Relaxed point defects in GaZn2O2N (P63mc)

Each is one defect in a periodic cell, named by the atoms that it adds and removes. Nearby atoms may have rearranged, and its site needn't be the most stable one. Unless it was free, the lattice is the bulk crystal's, which may come from another functional.

One interstitial Zn atom (Ga18N18O36Zn37, charge +2), relaxed in r2SCAN+rVV10:
109
Lattice="9.5914 0 0 4.7957 8.3064 0 0 0 15.6509" pbc="T T T"
O 6.499 1.912 1.879
O 9.489 1.912 1.88
O 7.995 4.502 1.879
O 4.801 4.612 1.931
O 11.187 4.612 1.93
O 12.791 7.397 1.931
O 3.2 1.797 1.992
O 6.43 7.402 1.983
O 9.564 7.403 1.979
Zn 1.425 1.013 2.449
Zn 4.974 1.012 2.451
Zn 8 6.274 2.457
Zn 3.199 3.699 2.614
Zn 4.787 6.455 2.612
Zn 11.206 6.455 2.613
Zn 7.994 0.907 2.66
Zn 6.378 3.706 2.657
Zn 9.612 3.707 2.659
Zn 3.195 0.019 3.78
O 1.627 0.918 4.513
O 4.766 0.917 4.511
O 3.197 3.74 4.548
O 4.767 6.46 4.546
O 7.992 6.511 4.508
O 11.219 6.46 4.546
O 7.991 0.939 4.586
O 6.389 3.711 4.582
O 9.595 3.712 4.584
Zn 6.408 1.879 5.332
Zn 9.57 1.88 5.332
Zn 4.789 4.637 5.339
Zn 7.99 4.609 5.33
Zn 11.194 4.636 5.339
Zn 12.787 7.399 5.337
Zn 3.194 2.036 5.425
Zn 6.242 7.311 5.425
Zn 9.741 7.31 5.423
N 3.199 1.858 7.343
N 6.391 1.851 7.303
N 9.599 1.852 7.303
N 4.797 4.623 7.319
N 7.995 4.626 7.302
N 11.195 4.623 7.319
N 6.393 7.387 7.342
N 9.597 7.387 7.342
N 12.792 7.39 7.317
Ga 7.994 0.93 7.85
Ga 1.597 0.931 7.861
Ga 4.801 0.931 7.862
Ga 3.2 3.713 7.882
Ga 6.395 3.7 7.852
Ga 9.594 3.701 7.851
Ga 4.786 6.461 7.881
Ga 7.994 6.462 7.862
Ga 11.205 6.462 7.88
O 1.598 0.94 9.778
O 4.794 0.94 9.778
O 7.992 0.944 9.772
O 3.197 3.708 9.793
O 6.394 3.71 9.774
O 9.59 3.71 9.773
O 4.794 6.478 9.792
O 7.992 6.48 9.778
O 11.191 6.478 9.792
Zn 3.195 1.862 10.5
Zn 6.392 1.867 10.49
Zn 9.591 1.866 10.49
Zn 4.796 4.634 10.499
Zn 7.992 4.635 10.489
Zn 11.187 4.633 10.498
Zn 6.394 7.405 10.499
Zn 9.589 7.405 10.499
Zn 12.788 7.41 10.498
O 3.198 1.848 12.429
O 6.386 1.847 12.414
O 9.602 1.846 12.414
O 4.785 4.626 12.421
O 7.993 4.629 12.413
O 11.203 4.626 12.42
O 6.397 7.391 12.429
O 9.59 7.391 12.428
O 12.79 7.378 12.419
Zn 4.794 0.926 13.149
Zn 7.995 0.919 13.103
Zn 3.199 3.693 13.148
Zn 6.387 3.701 13.104
Zn 9.601 3.701 13.103
Zn 4.798 6.466 13.145
Zn 7.994 6.467 13.144
Zn 11.191 6.466 13.144
Zn 1.603 0.926 13.15
N 7.989 0.922 15.093
N 6.383 3.707 15.094
N 9.597 3.708 15.094
N 11.185 6.47 15.149
N 1.589 0.935 15.169
N 4.798 0.936 15.166
N 3.195 3.696 15.154
N 4.795 6.471 15.151
N 7.99 6.465 15.161
Ga 3.195 1.855 15.639
Ga 6.419 1.872 15.579
Ga 9.561 1.872 15.579
Ga 4.797 4.621 15.633
Ga 7.99 4.595 15.579
Ga 11.185 4.621 15.632
Ga 6.391 7.389 15.634
Ga 9.592 7.39 15.632
Ga 12.786 7.396 15.632

One interstitial Zn atom (Ga18N18O36Zn37, charge +1, atomic moments summing to 0.7 μB), relaxed in r2SCAN+rVV10:
109
Lattice="9.5914 0 0 4.7957 8.3064 0 0 0 15.6509" pbc="T T T"
O 3.198 1.859 1.923
O 6.464 1.895 1.893
O 9.522 1.896 1.894
O 7.993 4.537 1.896
O 4.801 4.618 1.926
O 11.187 4.618 1.924
O 6.387 7.382 1.921
O 9.601 7.382 1.92
O 12.789 7.399 1.924
Zn 1.481 0.993 2.482
Zn 4.916 0.99 2.482
Zn 7.996 6.332 2.486
Zn 3.197 3.707 2.618
Zn 4.785 6.462 2.618
Zn 11.203 6.461 2.618
Zn 7.994 0.915 2.656
Zn 6.379 3.706 2.658
Zn 9.61 3.707 2.658
Zn 3.198 0.012 3.864
O 1.597 0.932 4.569
O 4.802 0.931 4.569
O 7.994 0.935 4.586
O 3.199 3.743 4.556
O 6.393 3.707 4.588
O 9.595 3.707 4.587
O 4.76 6.45 4.555
O 11.229 6.449 4.555
O 7.996 6.468 4.569
Zn 6.42 1.877 5.338
Zn 9.566 1.877 5.338
Zn 4.795 4.628 5.336
Zn 7.994 4.599 5.339
Zn 11.191 4.627 5.336
Zn 12.789 7.401 5.333
Zn 3.196 2.032 5.423
Zn 6.242 7.308 5.422
Zn 9.744 7.306 5.421
N 6.394 1.852 7.32
N 9.595 1.852 7.32
N 4.796 4.622 7.324
N 7.994 4.621 7.321
N 11.193 4.62 7.325
N 12.789 7.39 7.323
N 3.2 1.86 7.354
N 6.389 7.386 7.353
N 9.599 7.385 7.353
Ga 1.597 0.931 7.857
Ga 4.801 0.93 7.858
Ga 7.994 0.93 7.854
Ga 3.199 3.712 7.88
Ga 6.394 3.698 7.856
Ga 9.592 3.698 7.856
Ga 4.785 6.46 7.877
Ga 7.993 6.462 7.857
Ga 11.203 6.459 7.877
O 1.597 0.939 9.779
O 4.795 0.939 9.779
O 7.992 0.941 9.779
O 3.196 3.711 9.794
O 6.393 3.708 9.78
O 9.591 3.708 9.78
O 4.791 6.475 9.792
O 7.992 6.477 9.779
O 11.193 6.475 9.793
Zn 3.195 1.861 10.491
Zn 6.392 1.865 10.487
Zn 9.591 1.864 10.487
Zn 4.797 4.631 10.495
Zn 7.991 4.633 10.486
Zn 11.185 4.63 10.495
Zn 6.393 7.403 10.49
Zn 9.589 7.402 10.49
Zn 12.787 7.408 10.494
O 3.198 1.851 12.414
O 6.392 1.853 12.408
O 9.597 1.852 12.407
O 4.792 4.625 12.411
O 7.994 4.626 12.407
O 11.197 4.624 12.411
O 6.396 7.391 12.413
O 9.592 7.391 12.413
O 12.791 7.387 12.411
Zn 1.601 0.928 13.134
Zn 4.797 0.928 13.132
Zn 7.995 0.925 13.111
Zn 3.2 3.698 13.133
Zn 6.391 3.702 13.113
Zn 9.599 3.702 13.112
Zn 4.796 6.466 13.133
Zn 7.995 6.468 13.132
Zn 11.195 6.467 13.131
N 1.589 0.937 15.134
N 4.799 0.936 15.133
N 7.989 0.929 15.099
N 3.194 3.705 15.125
N 6.386 3.707 15.101
N 9.592 3.707 15.1
N 4.788 6.469 15.124
N 7.99 6.466 15.132
N 11.193 6.469 15.121
Ga 3.194 1.86 15.616
Ga 6.409 1.867 15.598
Ga 9.57 1.868 15.599
Ga 4.794 4.624 15.634
Ga 7.99 4.607 15.6
Ga 11.186 4.624 15.631
Ga 6.385 7.389 15.614
Ga 9.596 7.388 15.612
Ga 12.786 7.397 15.632

One interstitial Ga atom (Ga19N18O36Zn36, charge +3), relaxed in r2SCAN+rVV10:
109
Lattice="9.5914 0 0 4.7957 8.3064 0 0 0 15.6509" pbc="T T T"
O 3.36 1.94 1.845
O 6.236 1.938 1.846
O 4.796 4.425 1.845
O 7.989 4.608 1.941
O 11.197 4.61 1.942
O 9.595 7.39 1.941
O 9.596 1.721 2.06
O 6.302 7.437 2.051
O 12.896 7.44 2.059
Zn 1.86 1.061 2.399
Zn 7.74 1.067 2.398
Zn 4.807 6.165 2.394
Zn 9.594 3.694 2.623
Zn 8.004 6.453 2.625
Zn 11.189 6.455 2.624
Zn 4.797 0.892 2.668
Zn 3.173 3.705 2.668
Zn 6.421 3.704 2.668
Ga 9.59 0.001 3.582
O 1.473 0.845 4.445
O 8.12 0.848 4.448
O 4.8 6.606 4.443
O 4.793 0.921 4.587
O 3.195 3.695 4.587
O 6.394 3.696 4.587
O 9.592 3.711 4.551
O 8.013 6.448 4.552
O 11.175 6.45 4.551
Zn 3.218 1.865 5.341
Zn 6.36 1.868 5.343
Zn 4.792 4.598 5.339
Zn 8.006 4.623 5.348
Zn 11.174 4.625 5.35
Zn 9.591 7.369 5.347
Zn 9.589 2.016 5.448
Zn 6.541 7.301 5.445
Zn 12.639 7.305 5.449
N 3.19 1.837 7.299
N 6.41 1.836 7.299
N 4.8 4.622 7.299
N 8.003 4.612 7.321
N 11.189 4.612 7.323
N 9.597 7.375 7.321
N 9.597 1.844 7.357
N 6.403 7.376 7.355
N 12.791 7.377 7.357
Ga 1.604 0.918 7.887
Ga 4.799 0.915 7.851
Ga 7.996 0.919 7.889
Ga 3.196 3.692 7.854
Ga 6.403 3.692 7.852
Ga 9.595 3.701 7.899
Ga 8.011 6.448 7.897
Ga 11.181 6.449 7.898
Ga 4.801 6.455 7.888
O 1.595 0.923 9.798
O 4.796 0.928 9.77
O 7.997 0.923 9.799
O 3.199 3.693 9.773
O 6.392 3.693 9.772
O 9.592 3.689 9.807
O 4.796 6.468 9.798
O 7.99 6.465 9.805
O 11.194 6.465 9.806
Zn 3.197 1.85 10.488
Zn 9.591 1.847 10.525
Zn 6.393 1.85 10.488
Zn 4.795 4.619 10.489
Zn 7.99 4.616 10.501
Zn 11.191 4.617 10.503
Zn 6.394 7.387 10.523
Zn 9.591 7.39 10.501
Zn 12.789 7.387 10.526
O 3.187 1.837 12.415
O 6.41 1.837 12.415
O 4.798 4.63 12.416
O 8.014 4.625 12.427
O 11.173 4.625 12.428
O 9.594 7.359 12.426
O 9.594 1.842 12.457
O 6.395 7.384 12.456
O 12.793 7.384 12.458
Zn 4.799 0.906 13.074
Zn 3.188 3.697 13.076
Zn 6.409 3.697 13.074
Zn 1.602 0.922 13.153
Zn 7.996 0.922 13.154
Zn 9.594 3.691 13.156
Zn 4.799 6.46 13.152
Zn 7.997 6.458 13.155
Zn 11.192 6.458 13.156
N 4.793 0.909 15.068
N 3.179 3.706 15.07
N 6.408 3.707 15.068
N 1.605 0.932 15.193
N 7.983 0.932 15.197
N 9.59 3.687 15.181
N 4.795 6.455 15.192
N 7.984 6.469 15.177
N 11.197 6.47 15.18
Ga 3.237 1.875 15.54
Ga 6.351 1.875 15.54
Ga 4.794 4.57 15.54
Ga 9.591 1.847 15.634
Ga 7.984 4.614 15.636
Ga 11.196 4.615 15.637
Ga 6.392 7.388 15.63
Ga 9.59 7.396 15.637
Ga 12.792 7.388 15.633

One interstitial Ga atom (Ga19N18O36Zn36, charge +1), loosely relaxed in r2SCAN+rVV10:
109
Lattice="9.5914 0 0 4.7957 8.3064 0 0 0 15.6509" pbc="T T T"
O 3.197 1.938 1.846
O 6.324 7.343 1.849
O 9.666 7.341 1.848
O 6.431 1.874 1.911
O 9.554 1.873 1.91
O 4.802 4.616 1.915
O 7.992 4.574 1.912
O 11.184 4.615 1.914
O 12.79 7.398 1.914
Zn 1.548 0.955 2.429
Zn 4.848 0.952 2.426
Zn 7.996 6.403 2.441
Zn 7.993 0.912 2.646
Zn 3.197 3.723 2.614
Zn 6.378 3.704 2.648
Zn 9.608 3.703 2.645
Zn 4.772 6.453 2.614
Zn 11.217 6.451 2.613
Ga 3.202 0.016 3.9
O 7.994 0.934 4.581
O 3.2 3.75 4.555
O 6.394 3.708 4.584
O 9.595 3.708 4.581
O 11.234 6.448 4.554
O 4.762 6.452 4.556
O 1.613 0.929 4.665
O 4.789 0.924 4.671
O 8.002 6.489 4.665
Zn 6.428 1.881 5.343
Zn 9.56 1.881 5.342
Zn 4.799 4.628 5.338
Zn 7.994 4.595 5.344
Zn 11.188 4.625 5.338
Zn 12.791 7.404 5.337
Zn 3.198 2.068 5.472
Zn 6.217 7.294 5.474
Zn 9.781 7.293 5.475
N 6.396 1.852 7.325
N 9.593 1.852 7.325
N 4.795 4.623 7.326
N 7.994 4.62 7.326
N 11.192 4.622 7.326
N 12.792 7.387 7.326
N 3.2 1.867 7.392
N 6.387 7.384 7.394
N 9.606 7.383 7.395
Ga 1.593 0.935 7.872
Ga 4.806 0.934 7.873
Ga 7.994 0.929 7.854
Ga 3.199 3.721 7.897
Ga 6.395 3.697 7.854
Ga 9.591 3.697 7.854
Ga 4.78 6.457 7.898
Ga 7.996 6.457 7.874
Ga 11.212 6.456 7.899
O 1.594 0.945 9.791
O 4.799 0.944 9.792
O 7.992 0.945 9.775
O 3.196 3.717 9.805
O 6.394 3.709 9.775
O 9.589 3.709 9.775
O 4.789 6.475 9.806
O 7.992 6.474 9.792
O 11.197 6.473 9.807
Zn 3.196 1.864 10.493
Zn 6.397 1.87 10.49
Zn 9.586 1.87 10.49
Zn 4.803 4.629 10.495
Zn 7.991 4.629 10.489
Zn 11.179 4.627 10.495
Zn 6.394 7.407 10.492
Zn 9.59 7.406 10.492
Zn 12.788 7.417 10.493
O 3.197 1.851 12.413
O 6.397 1.855 12.407
O 9.588 1.855 12.407
O 4.802 4.618 12.405
O 7.992 4.615 12.406
O 11.185 4.617 12.405
O 6.394 7.39 12.411
O 9.592 7.39 12.411
O 12.789 7.397 12.403
Zn 1.593 0.931 13.116
Zn 4.802 0.93 13.116
Zn 7.993 0.926 13.121
Zn 3.199 3.707 13.109
Zn 6.394 3.698 13.124
Zn 9.594 3.698 13.123
Zn 4.787 6.461 13.11
Zn 7.994 6.459 13.113
Zn 11.201 6.461 13.109
N 1.587 0.936 15.114
N 4.796 0.936 15.115
N 7.987 0.928 15.109
N 3.193 3.719 15.089
N 6.387 3.703 15.112
N 9.589 3.703 15.111
N 4.777 6.463 15.09
N 7.988 6.463 15.111
N 11.199 6.462 15.089
Ga 3.192 1.878 15.571
Ga 6.402 1.861 15.602
Ga 9.573 1.861 15.602
Ga 4.79 4.626 15.619
Ga 7.989 4.611 15.605
Ga 11.189 4.625 15.619
Ga 6.372 7.381 15.573
Ga 9.605 7.38 15.571
Ga 12.784 7.388 15.617

One interstitial Ga atom (Ga19N18O36Zn36, charge +2, atomic moments summing to 0.8 μB), loosely relaxed in r2SCAN+rVV10:
109
Lattice="9.5914 0 0 4.7957 8.3064 0 0 0 15.6509" pbc="T T T"
O 3.269 1.887 1.902
O 6.325 1.887 1.903
O 9.594 1.877 1.913
O 4.798 4.532 1.902
O 7.989 4.607 1.919
O 11.2 4.608 1.919
O 6.43 7.362 1.914
O 9.595 7.391 1.919
O 12.762 7.364 1.913
Zn 1.708 0.979 2.406
Zn 7.888 0.981 2.405
Zn 4.8 6.338 2.409
Zn 4.798 0.9 2.648
Zn 3.182 3.7 2.648
Zn 6.415 3.702 2.65
Zn 9.596 3.718 2.608
Zn 8.025 6.441 2.609
Zn 11.168 6.442 2.608
Ga 0.003 0.001 3.869
O 9.594 3.732 4.547
O 8.034 6.437 4.547
O 11.157 6.438 4.547
O 1.546 0.887 4.581
O 4.798 0.918 4.581
O 8.053 0.887 4.58
O 3.195 3.696 4.581
O 6.399 3.695 4.582
O 4.8 6.529 4.583
Zn 3.228 1.866 5.334
Zn 6.366 1.865 5.335
Zn 4.796 4.586 5.334
Zn 7.996 4.616 5.342
Zn 11.188 4.618 5.342
Zn 9.594 7.383 5.341
Zn 9.592 2.076 5.484
Zn 6.6 7.272 5.482
Zn 12.588 7.274 5.483
N 3.196 1.84 7.306
N 6.404 1.839 7.306
N 4.799 4.617 7.307
N 7.999 4.61 7.324
N 11.189 4.612 7.324
N 9.595 7.378 7.323
N 9.596 1.849 7.385
N 6.407 7.374 7.384
N 12.785 7.374 7.385
Ga 1.612 0.923 7.885
Ga 4.799 0.92 7.853
Ga 7.989 0.923 7.885
Ga 3.199 3.689 7.853
Ga 6.397 3.688 7.854
Ga 9.594 3.708 7.905
Ga 4.8 6.448 7.884
Ga 8.016 6.444 7.905
Ga 11.174 6.446 7.904
O 1.601 0.927 9.795
O 4.795 0.931 9.771
O 7.989 0.927 9.796
O 3.2 3.693 9.771
O 6.389 3.692 9.772
O 9.59 3.698 9.808
O 4.795 6.46 9.795
O 7.997 6.46 9.808
O 11.185 6.461 9.807
Zn 9.59 1.847 10.505
Zn 3.2 1.854 10.495
Zn 6.388 1.853 10.496
Zn 4.793 4.613 10.495
Zn 7.98 4.611 10.5
Zn 11.199 4.612 10.5
Zn 6.392 7.388 10.504
Zn 9.59 7.401 10.499
Zn 12.788 7.388 10.504
O 3.196 1.844 12.415
O 6.398 1.844 12.415
O 9.593 1.842 12.428
O 4.798 4.617 12.414
O 7.997 4.615 12.413
O 11.19 4.615 12.414
O 6.393 7.384 12.427
O 9.593 7.38 12.413
O 12.792 7.385 12.427
Zn 1.603 0.922 13.135
Zn 4.798 0.914 13.111
Zn 7.992 0.923 13.136
Zn 3.195 3.693 13.111
Zn 6.402 3.693 13.112
Zn 9.594 3.695 13.125
Zn 4.798 6.457 13.134
Zn 8 6.456 13.123
Zn 11.188 6.456 13.124
N 1.604 0.932 15.147
N 4.794 0.921 15.102
N 7.981 0.932 15.148
N 3.19 3.699 15.103
N 6.397 3.701 15.103
N 9.59 3.702 15.12
N 4.794 6.456 15.146
N 7.997 6.461 15.118
N 11.182 6.462 15.119
Ga 3.219 1.863 15.592
Ga 6.369 1.865 15.593
Ga 9.589 1.862 15.59
Ga 4.793 4.593 15.592
Ga 7.991 4.618 15.62
Ga 11.19 4.618 15.62
Ga 6.405 7.38 15.592
Ga 9.59 7.388 15.619
Ga 12.776 7.38 15.591

O in place of one Zn atom (Ga18N18O37Zn35, charge +2), loosely relaxed in r2SCAN+rVV10:
108
Lattice="9.5914 0 0 4.7957 8.3064 0 0 0 15.6509" pbc="T T T"
Ga 3.188 1.849 0.018
Ga 6.391 1.849 0.019
Ga 9.584 1.851 0.003
Ga 4.787 4.619 0.006
Ga 7.988 4.618 0.021
Ga 11.181 4.619 0.019
Ga 6.388 7.391 0.019
Ga 9.583 7.39 0.024
Ga 12.781 7.391 0.02
O 3.193 1.837 1.947
O 9.595 1.84 1.932
O 4.797 4.612 1.934
O 8.003 4.605 1.95
O 11.18 4.607 1.948
O 6.397 7.389 1.949
O 6.405 1.835 1.951
O 9.591 7.379 1.953
O 12.786 7.392 1.952
Zn 3.198 3.689 2.63
Zn 6.394 3.688 2.631
Zn 4.795 6.456 2.63
Zn 1.576 0.935 2.671
Zn 4.796 0.921 2.653
Zn 8.021 0.936 2.674
Zn 9.592 3.656 2.674
Zn 7.991 6.454 2.653
Zn 11.19 6.454 2.655
O 1.728 0.854 4.563
O 4.799 0.929 4.59
O 7.879 0.868 4.571
O 3.206 3.7 4.566
O 6.376 3.701 4.565
O 9.585 3.812 4.565
O 7.986 6.45 4.589
O 4.792 6.452 4.567
O 11.192 6.456 4.591
Zn 3.195 1.873 5.273
Zn 6.395 1.874 5.275
Zn 4.791 4.621 5.291
Zn 7.974 4.595 5.273
Zn 11.196 4.598 5.271
Zn 6.373 7.376 5.271
Zn 9.585 7.384 5.273
Zn 12.801 7.381 5.272
O 9.595 1.786 5.765
N 9.578 1.85 7.021
N 3.203 1.859 7.287
N 6.387 1.856 7.288
N 4.795 4.602 7.294
N 7.97 4.603 7.283
N 11.211 4.604 7.279
N 6.38 7.35 7.281
N 9.588 7.377 7.286
N 12.797 7.35 7.279
Ga 7.842 0.812 7.844
Ga 4.795 0.904 7.822
Ga 3.208 3.696 7.842
Ga 6.38 3.692 7.842
Ga 9.594 3.845 7.822
Ga 4.791 6.431 7.838
Ga 8.001 6.452 7.816
Ga 11.181 6.452 7.806
Ga 1.759 0.811 7.85
O 1.57 0.93 9.715
O 4.788 0.92 9.748
O 8.009 0.928 9.714
O 9.584 3.654 9.701
O 7.982 6.457 9.744
O 11.18 6.455 9.737
O 3.187 3.688 9.762
O 6.39 3.685 9.762
O 4.785 6.46 9.76
Zn 6.38 1.846 10.49
Zn 9.583 1.844 10.504
Zn 3.198 1.851 10.49
Zn 4.787 4.612 10.493
Zn 7.983 4.613 10.482
Zn 11.184 4.615 10.481
Zn 6.382 7.368 10.491
Zn 9.583 7.378 10.484
Zn 12.774 7.367 10.49
O 3.193 1.839 12.404
O 6.395 1.837 12.403
O 9.59 1.842 12.406
O 4.793 4.611 12.413
O 7.995 4.608 12.397
O 11.181 4.611 12.397
O 6.392 7.381 12.404
O 9.587 7.378 12.404
O 12.782 7.383 12.403
Zn 3.19 3.689 13.147
Zn 6.393 3.687 13.148
Zn 1.598 0.917 13.152
Zn 4.793 0.917 13.152
Zn 7.988 0.917 13.153
Zn 9.588 3.693 13.153
Zn 4.79 6.46 13.151
Zn 7.99 6.455 13.151
Zn 11.184 6.457 13.153
N 1.594 0.924 15.134
N 4.792 0.926 15.14
N 7.989 0.924 15.135
N 3.189 3.692 15.134
N 6.391 3.693 15.136
N 9.587 3.695 15.134
N 4.791 6.465 15.138
N 7.988 6.461 15.139
N 11.184 6.464 15.14

O in place of one Zn atom (Ga18N18O37Zn35, charge -2), loosely relaxed in r2SCAN+rVV10:
108
Lattice="9.5914 0 0 4.7957 8.3064 0 0 0 15.6509" pbc="T T T"
Ga 6.369 1.853 0.014
Ga 4.773 4.626 0.018
Ga 7.975 4.631 0.015
Ga 11.173 4.627 0.009
Ga 9.572 7.394 0.03
Ga 12.77 7.392 0.008
O 3.203 1.877 1.876
O 6.349 1.854 1.923
O 9.555 1.857 1.867
O 4.778 4.622 1.941
O 7.964 4.637 1.924
O 11.187 4.627 1.919
O 6.37 7.351 1.877
O 12.77 7.378 1.92
O 9.567 7.393 1.956
Zn 1.541 0.947 2.575
Zn 4.741 0.939 2.73
Zn 7.977 0.941 2.671
Zn 3.174 3.686 2.674
Zn 6.389 3.69 2.672
Zn 9.572 3.674 2.67
Zn 4.783 6.479 2.672
Zn 7.952 6.484 2.732
Zn 11.173 6.463 2.706
O 2.028 0.678 4.315
O 7.861 0.871 4.516
O 9.584 3.875 4.505
O 4.825 0.956 4.64
O 3.204 3.697 4.594
O 6.365 3.71 4.592
O 7.977 6.423 4.642
O 4.794 6.458 4.592
O 11.21 6.458 4.621
Zn 3.104 1.841 5.33
Zn 6.452 1.854 5.311
Zn 4.784 4.627 5.323
Zn 8.017 4.561 5.311
Zn 11.149 4.56 5.309
Zn 9.577 7.392 5.276
Zn 6.353 7.471 5.331
Zn 12.819 7.465 5.302
O 10.157 1.533 6.237
N 3.24 1.849 7.337
N 6.395 1.85 7.327
N 4.792 4.615 7.33
N 7.986 4.609 7.325
N 11.196 4.604 7.325
N 6.408 7.341 7.34
N 9.598 7.378 7.311
N 12.796 7.381 7.32
N 9.56 1.862 7.598
Ga 1.645 0.894 7.754
Ga 4.812 0.918 7.811
Ga 7.959 0.906 7.835
Ga 3.198 3.68 7.828
Ga 6.393 3.69 7.825
Ga 9.586 3.727 7.837
Ga 8.003 6.448 7.809
Ga 4.801 6.462 7.828
Ga 11.196 6.455 7.787
O 11.192 6.46 9.748
O 1.641 0.901 9.781
O 4.811 0.921 9.769
O 7.973 0.922 9.798
O 3.193 3.698 9.779
O 6.387 3.697 9.776
O 9.583 3.711 9.799
O 8.002 6.448 9.767
O 4.787 6.462 9.778
Zn 3.207 1.843 10.449
Zn 9.623 1.83 10.413
Zn 6.401 7.379 10.446
Zn 9.594 7.382 10.441
Zn 6.39 1.857 10.474
Zn 4.79 4.619 10.46
Zn 7.982 4.616 10.476
Zn 11.187 4.626 10.461
Zn 12.779 7.384 10.461
O 9.584 1.847 12.369
O 3.198 1.852 12.389
O 6.382 1.857 12.405
O 4.79 4.616 12.39
O 7.976 4.616 12.406
O 11.182 4.627 12.394
O 6.388 7.375 12.387
O 9.587 7.383 12.376
O 12.773 7.381 12.394
Zn 1.592 0.922 13.101
Zn 4.79 0.915 13.125
Zn 7.987 0.926 13.112
Zn 3.189 3.697 13.12
Zn 6.381 3.697 13.148
Zn 9.584 3.689 13.113
Zn 4.785 6.46 13.12
Zn 7.994 6.464 13.125
Zn 11.175 6.467 13.143
N 1.583 0.929 15.091
N 4.78 0.924 15.105
N 7.966 0.93 15.101
N 3.178 3.71 15.102
N 6.373 3.704 15.13
N 9.572 3.71 15.101
N 4.771 6.466 15.103
N 7.985 6.471 15.105
N 11.167 6.474 15.124
Ga 3.187 1.859 15.626
Ga 9.57 1.857 15.608
Ga 6.379 7.382 15.627

O in place of one Zn atom (Ga18N18O37Zn35, charge +1, atomic moments summing to 0.8 μB), loosely relaxed in r2SCAN+rVV10:
108
Lattice="9.5914 0 0 4.7957 8.3064 0 0 0 15.6509" pbc="T T T"
Ga 3.194 1.849 0.008
Ga 6.389 1.849 0.008
Ga 4.79 4.618 0
Ga 7.99 4.616 0.01
Ga 11.184 4.618 0.012
Ga 6.391 7.385 0.012
Ga 9.587 7.384 0.017
Ga 12.78 7.385 0.012
O 3.199 1.839 1.939
O 6.394 1.841 1.936
O 9.595 1.833 1.927
O 4.796 4.612 1.932
O 7.997 4.607 1.935
O 11.185 4.608 1.936
O 6.401 7.382 1.941
O 12.784 7.382 1.938
O 9.592 7.378 1.952
Zn 1.579 0.934 2.646
Zn 4.8 0.92 2.649
Zn 3.195 3.691 2.623
Zn 6.397 3.689 2.624
Zn 4.794 6.46 2.622
Zn 8.012 0.934 2.658
Zn 9.591 3.66 2.676
Zn 7.994 6.446 2.653
Zn 11.193 6.449 2.658
O 1.783 0.822 4.52
O 7.824 0.843 4.53
O 4.79 0.931 4.588
O 3.208 3.699 4.562
O 6.368 3.704 4.561
O 9.585 3.823 4.554
O 4.789 6.456 4.563
O 7.981 6.457 4.589
O 11.194 6.456 4.59
Zn 3.193 1.876 5.274
Zn 6.405 1.875 5.272
Zn 4.787 4.625 5.289
Zn 7.985 4.584 5.267
Zn 11.182 4.59 5.267
Zn 6.372 7.374 5.271
Zn 9.591 7.377 5.267
Zn 12.796 7.397 5.267
O 9.609 1.773 5.949
N 9.584 1.859 7.226
N 3.199 1.857 7.288
N 6.386 1.857 7.289
N 4.792 4.611 7.298
N 7.972 4.609 7.284
N 11.206 4.61 7.283
N 6.379 7.365 7.284
N 9.588 7.38 7.283
N 12.797 7.368 7.282
Ga 4.793 0.916 7.812
Ga 3.203 3.697 7.836
Ga 6.381 3.695 7.835
Ga 9.59 3.847 7.836
Ga 4.789 6.444 7.837
Ga 7.991 6.456 7.801
Ga 11.187 6.457 7.795
Ga 1.741 0.83 7.865
Ga 7.847 0.834 7.859
O 1.579 0.927 9.74
O 4.787 0.919 9.744
O 8 0.926 9.738
O 9.584 3.664 9.721
O 7.98 6.461 9.736
O 11.179 6.458 9.732
O 3.191 3.686 9.761
O 6.386 3.686 9.761
O 4.784 6.46 9.763
Zn 6.374 1.847 10.49
Zn 9.582 1.845 10.502
Zn 3.202 1.851 10.494
Zn 4.787 4.613 10.491
Zn 7.98 4.618 10.471
Zn 11.186 4.616 10.472
Zn 6.381 7.366 10.493
Zn 9.58 7.377 10.476
Zn 12.77 7.365 10.49
O 3.195 1.836 12.406
O 6.394 1.835 12.402
O 9.591 1.839 12.406
O 4.794 4.609 12.409
O 7.996 4.608 12.387
O 11.184 4.608 12.388
O 6.394 7.379 12.405
O 9.589 7.375 12.395
O 12.784 7.378 12.402
Zn 3.193 3.686 13.147
Zn 6.397 3.685 13.144
Zn 9.591 3.691 13.149
Zn 7.996 6.449 13.15
Zn 11.185 6.45 13.149
Zn 1.601 0.912 13.156
Zn 4.796 0.908 13.152
Zn 7.99 0.912 13.154
Zn 4.794 6.455 13.152
N 1.594 0.925 15.136
N 4.792 0.922 15.135
N 7.987 0.924 15.133
N 3.191 3.694 15.131
N 6.39 3.694 15.128
N 9.587 3.695 15.128
N 4.791 6.466 15.135
N 7.99 6.462 15.134
N 11.182 6.463 15.132
Ga 9.584 1.85 15.648
